Relaxed structures: I4/mmm NbPd3(001) on P-6m2 LiPd(10-10)

3 cells of NbPd3(001) on 4 of LiPd(10-10), with [110] along [1-210]; the film is strained by +0.2% and −0.1% in the plane and +0.1% along its normal. The learned potential PET-MAD placed the film on the substrate, for up to three pairs of terminations. DFT then relaxed up to 6 Å on each side of the interface, with the rest of the substrate held and the rest of the film rigid, and the same atoms of each slab alone.

The interface (20 Li, 9 Nb and 47 Pd atoms), relaxed in r2SCAN+rVV10:
76
Lattice="-5.5204 0 0 -2.7602 -8.2549 0 0 0 35.84" pbc="T T F"
Li -5.528 -4.13 6.778
Li -2.768 -4.13 6.778
Li -2.768 -0.003 6.778
Li -0.007 -0.003 6.778
Pd -6.907 -6.194 7.734
Pd -4.147 -6.194 7.734
Pd -4.147 -2.067 7.734
Pd -1.387 -2.067 7.734
Li -6.896 -4.128 9.255
Li -4.136 -4.128 9.255
Li -4.136 -0.001 9.255
Li -1.376 -0.001 9.255
Pd -5.521 -6.192 10.094
Pd -2.761 -6.192 10.094
Pd -5.521 -2.065 10.094
Pd -2.761 -2.065 10.094
Li -5.52 -4.127 11.665
Li -2.76 -4.127 11.665
Li -2.76 0 11.665
Li 0 0 11.665
Pd -6.904 -6.18 12.479
Pd -4.136 -6.181 12.479
Pd -4.144 -2.073 12.479
Pd -1.376 -2.075 12.479
Li -4.154 0.001 14.003
Li -1.36 0 14.002
Li -4.14 -4.127 14.131
Li -1.38 -4.127 14.133
Pd -5.519 -6.151 14.842
Pd -2.759 -2.103 14.842
Pd -2.758 -6.196 14.87
Pd -5.519 -2.058 14.871
Li -2.756 0 16.161
Li -5.519 0 16.326
Li -5.528 -4.195 16.73
Li -2.769 -4.06 16.729
Pd -6.894 -6.463 17.285
Pd -4.14 -6.46 17.282
Pd -4.135 -1.791 17.284
Pd -1.382 -1.796 17.285
Pd -5.52 0 19.034
Nb -2.758 0 19.098
Pd -5.517 -5.314 19.262
Pd -2.758 -2.943 19.262
Nb -2.755 -5.552 19.366
Nb -5.519 -2.703 19.366
Pd -6.888 -6.902 21.192
Pd -4.143 -6.902 21.199
Pd -4.132 -1.354 21.198
Pd -1.386 -1.355 21.192
Pd -6.897 -4.128 21.313
Pd -4.137 -4.128 21.307
Pd -2.756 -5.532 23.238
Pd -5.519 -2.724 23.238
Nb -5.517 -0.001 23.238
Pd -2.757 -0.001 23.23
Nb -5.515 -5.519 23.257
Nb -2.759 -2.737 23.257
Pd -6.897 -6.88 25.217
Pd -4.138 -6.88 25.218
Pd -6.898 -4.128 25.218
Pd -4.137 -4.128 25.217
Pd -4.138 -1.377 25.218
Pd -1.377 -1.376 25.217
Nb -5.514 -8.253 27.245
Pd -5.519 -5.503 27.225
Nb -2.754 -5.501 27.245
Pd -2.759 -2.751 27.225
Nb -5.514 -2.749 27.245
Pd -5.519 0.001 27.225
Pd -6.896 -6.878 29.093
Pd -4.135 -6.878 29.093
Pd -6.896 -4.126 29.093
Pd -4.136 -4.126 29.093
Pd -4.135 -1.374 29.093
Pd -1.376 -1.375 29.093

The slab of P-6m2 LiPd(10-10) alone (20 Li and 20 Pd atoms), relaxed in r2SCAN+rVV10:
40
Lattice="-5.5204 0 0 -2.7602 -8.2549 0 0 0 24" pbc="T T F"
Li -5.528 -4.13 6.864
Li -2.768 -4.13 6.864
Li -2.768 -0.003 6.864
Li -0.007 -0.003 6.864
Pd -6.907 -6.194 7.821
Pd -4.147 -6.194 7.821
Pd -4.147 -2.067 7.821
Pd -1.387 -2.067 7.821
Li -6.896 -4.128 9.341
Li -4.136 -4.128 9.341
Li -4.136 -0.001 9.341
Li -1.376 -0.001 9.341
Pd -5.521 -6.192 10.18
Pd -2.761 -6.192 10.18
Pd -5.521 -2.065 10.18
Pd -2.761 -2.065 10.18
Li -5.52 -4.127 11.752
Li -2.76 -4.127 11.752
Li -2.76 0 11.752
Li 0 0 11.752
Pd -6.901 -6.191 12.535
Pd -4.141 -6.191 12.535
Pd -4.14 -2.063 12.535
Pd -1.379 -2.063 12.535
Li -6.9 -4.128 14.237
Li -4.138 -4.127 14.237
Li -4.14 0 14.236
Li -1.378 0 14.236
Pd -5.519 -6.191 14.867
Pd -2.76 -6.191 14.868
Pd -5.52 -2.064 14.868
Pd -2.76 -2.064 14.867
Li -5.519 -4.129 16.788
Li -2.759 -4.129 16.786
Li -5.519 -0.003 16.791
Li -2.758 -0.002 16.782
Pd -6.898 -6.194 17.168
Pd -4.139 -6.193 17.168
Pd -4.138 -2.066 17.168
Pd -1.379 -2.067 17.168

The strained slab of I4/mmm NbPd3(001) alone (9 Nb and 27 Pd atoms), relaxed in r2SCAN+rVV10:
36
Lattice="-5.5204 0 0 -2.7602 -8.2549 0 0 0 23.04" pbc="T T F"
Pd -5.519 -5.504 6.603
Nb -2.752 -5.507 6.644
Nb -5.513 -2.755 6.644
Pd -2.759 -2.753 6.603
Pd -5.519 -0.001 6.603
Nb -2.752 -0.004 6.644
Pd -6.895 -6.882 8.582
Pd -4.135 -6.881 8.59
Pd -6.895 -4.13 8.59
Pd -4.135 -4.13 8.582
Pd -4.135 -1.378 8.59
Pd -1.375 -1.379 8.582
Nb -5.515 -5.506 10.613
Pd -2.756 -5.506 10.592
Pd -5.516 -2.755 10.592
Nb -2.755 -2.755 10.613
Nb -5.515 -0.003 10.613
Pd -2.756 -0.003 10.592
Pd -6.895 -6.882 12.572
Pd -4.136 -6.883 12.572
Pd -6.896 -4.131 12.572
Pd -4.135 -4.131 12.572
Pd -4.136 -1.38 12.572
Pd -1.375 -1.379 12.572
Pd -5.517 -5.505 14.58
Nb -2.752 -5.504 14.599
Nb -5.513 -2.752 14.599
Pd -2.757 -2.754 14.58
Pd -5.517 -0.002 14.58
Nb -2.752 -0.001 14.599
Pd -6.895 -6.881 16.448
Pd -4.134 -6.881 16.447
Pd -6.894 -4.129 16.447
Pd -4.135 -4.129 16.448
Pd -4.134 -1.377 16.447
Pd -1.374 -1.378 16.448

The interface (20 Li, 9 Nb and 47 Pd atoms), relaxed in r2SCAN+rVV10:
76
Lattice="-5.5204 0 0 -2.7602 -8.2549 0 0 0 35.84" pbc="T T F"
Li -5.528 -4.13 6.778
Li -2.768 -4.13 6.778
Li -2.768 -0.003 6.778
Li -0.007 -0.003 6.778
Pd -6.907 -6.194 7.734
Pd -4.147 -6.194 7.734
Pd -4.147 -2.067 7.734
Pd -1.387 -2.067 7.734
Li -6.896 -4.128 9.255
Li -4.136 -4.128 9.255
Li -4.136 -0.001 9.255
Li -1.376 -0.001 9.255
Pd -5.521 -6.192 10.093
Pd -2.761 -6.192 10.093
Pd -5.521 -2.065 10.093
Pd -2.761 -2.065 10.093
Li -5.52 -4.127 11.665
Li -2.76 -4.127 11.665
Li -2.76 0 11.665
Li 0 0 11.665
Pd -6.9 -6.2 12.455
Pd -4.141 -6.195 12.451
Pd -4.14 -2.054 12.456
Pd -1.379 -2.059 12.451
Li -4.14 -4.13 14.054
Li -1.379 -4.12 14.058
Li -6.897 -8.253 14.172
Li -4.136 -8.252 14.176
Pd -5.522 -6.193 14.805
Pd -2.755 -6.192 14.805
Pd -5.515 -2.056 14.807
Pd -2.762 -2.057 14.806
Li -5.517 -4.123 16.394
Li -2.76 -4.123 16.393
Li -5.518 -8.25 16.809
Li -2.76 -8.25 16.811
Pd -6.898 -6.003 17.143
Pd -4.138 -6.043 17.114
Pd -4.137 -2.242 17.146
Pd -1.378 -2.204 17.116
Pd -5.516 -4.116 19.073
Pd -2.756 -4.116 19.07
Pd -5.523 -6.888 19.27
Pd -2.752 -6.888 19.272
Pd -5.51 -1.344 19.27
Pd -2.761 -1.344 19.271
Pd -4.137 -8.243 21.134
Nb -4.138 -5.479 21.064
Pd -6.898 -5.43 21.067
Pd -4.135 -2.801 21.067
Nb -1.374 -2.753 21.063
Nb -6.897 -8.243 21.154
Pd -5.517 -6.853 23.118
Pd -2.756 -6.854 23.115
Pd -5.516 -4.115 23.115
Pd -2.756 -4.115 23.116
Pd -5.516 -1.377 23.118
Pd -2.757 -1.377 23.115
Pd -6.895 -8.242 25.105
Nb -4.138 -8.243 25.067
Nb -6.898 -5.492 25.067
Pd -4.134 -5.491 25.105
Nb -4.138 -2.74 25.067
Pd -1.374 -2.739 25.105
Pd -5.514 -6.867 27.107
Pd -2.754 -6.867 27.108
Pd -5.514 -4.115 27.108
Pd -2.754 -4.115 27.107
Pd -5.514 -1.363 27.107
Pd -2.754 -1.364 27.108
Nb -6.89 -8.241 29.022
Nb -4.13 -5.489 29.022
Nb -1.37 -2.737 29.022
Pd -4.137 -8.239 29.082
Pd -6.897 -5.488 29.082
Pd -4.137 -2.736 29.082

The strained slab of I4/mmm NbPd3(001) alone (9 Nb and 27 Pd atoms), relaxed in r2SCAN+rVV10:
36
Lattice="-5.5204 0 0 -2.7602 -8.2549 0 0 0 23.04" pbc="T T F"
Pd -5.515 -6.866 6.598
Pd -2.755 -6.866 6.6
Pd -5.515 -4.114 6.6
Pd -2.755 -4.114 6.598
Pd -5.515 -1.362 6.598
Pd -2.755 -1.362 6.6
Pd -4.135 -8.241 8.449
Pd -6.896 -5.49 8.449
Pd -4.135 -2.738 8.449
Nb -6.896 -8.241 8.46
Nb -4.135 -5.49 8.46
Nb -1.375 -2.738 8.46
Pd -5.516 -6.866 10.481
Pd -2.755 -6.866 10.479
Pd -5.516 -4.114 10.479
Pd -2.755 -4.114 10.481
Pd -5.516 -1.362 10.481
Pd -2.755 -1.363 10.479
Nb -4.137 -8.242 12.432
Nb -6.898 -5.491 12.432
Nb -4.137 -2.739 12.432
Pd -6.894 -8.242 12.469
Pd -4.134 -5.49 12.469
Pd -1.374 -2.738 12.469
Pd -5.513 -6.866 14.471
Pd -2.753 -6.866 14.472
Pd -5.514 -4.115 14.472
Pd -2.753 -4.114 14.471
Pd -5.513 -1.363 14.471
Pd -2.753 -1.363 14.472
Nb -6.889 -8.24 16.386
Pd -4.136 -8.238 16.447
Pd -6.897 -5.487 16.447
Nb -4.129 -5.488 16.386
Pd -4.136 -2.735 16.447
Nb -1.369 -2.736 16.386
